ScNbZr2Ti4As4 (Amm2)

This crystal was built from HfZrTi2As2 (I4mm; itself a constructed crystal) by rearranging the Zr and Hf atoms into a pattern of space group Cmcm, then replacing 50% of the Hf by Nb in an ordered pattern, then replacing Hf by Sc.

The geometry is from r2SCAN (our DFT code, 500 eV cutoff) under symmetry constraints. Single-point runs followed with the hybrid HSE06 (our DFT code). Values from PBEsol (our DFT code) and the machine-learned potential MACE-MPA-0 follow a separate relaxation.

Computing times, on virtual CPUs of a shared AMD EPYC server
Method | k-points | One run
r2SCAN (our DFT code) | 6×6×6 | 2.5 min on 1 CPU
r2SCAN (VASP) | 6×6×6 | not given
PBEsol (our DFT code) | 6×6×6 | 88 s on 1 CPU
r2SCAN (our DFT code, second run) | 6×6×6 | 98 s on 1 CPU
HSE06 (our DFT code) | 6×6×6 | 2.1 min on 8 CPUs
HSEsol (our DFT code) | 6×6×6 | 2.1 min on 8 CPUs
MACE-MPA-0 | n/a | under 1 s on 1 CPU
One run is the wall time to compute the 12-atom cell from scratch, at fixed geometry with those k-points, plus any analysis of its bands, orbitals and charges, which differs between methods.

HSE06 tends to make a metal's bands too wide and its moments too large, so a GGA is often nearer to measurement. The density of states is a broadened average over interpolated bands, and can be 20% or more from the value at the Fermi level itself.

The crystal is orthorhombic, Amm2 (No. 38), with a = 5.324 Å, b = 5.320 Å, c = 14.660 Å. Its sites are Ti 8f (0.250, 0.250, 0.3202); As 2b (1/2, 0, 0.9532), 2a (0, 0, 0.4512), 2b (1/2, 0, 0.6906), 2a (0, 0, 0.1904); Zr 2a (0, 0, 0.6436), 2b (1/2, 0, 0.5007); Nb 2b (1/2, 0, 0.1453); Sc 2a (0, 0, 0.0004).

At 0 K, MACE-MPA-0 finds no imaginary vibration in a supercell of 48 atoms.

Formation energy (eV/atom): r2SCAN gives −1.032, PBEsol gives −0.989, MACE-MPA-0 gives −0.913
Volume per atom (Å³): r2SCAN gives 17.30, PBEsol gives 16.82, MACE-MPA-0 gives 17.18
Bulk modulus (GPa): MACE-MPA-0 gives 150
Density of states within 0.4 eV of E_F (states/eV per atom): r2SCAN gives 0.59, HSE06 gives 0.43, PBEsol gives 0.64

It has no band gap in r2SCAN. It has none in HSE06 or HSEsol either.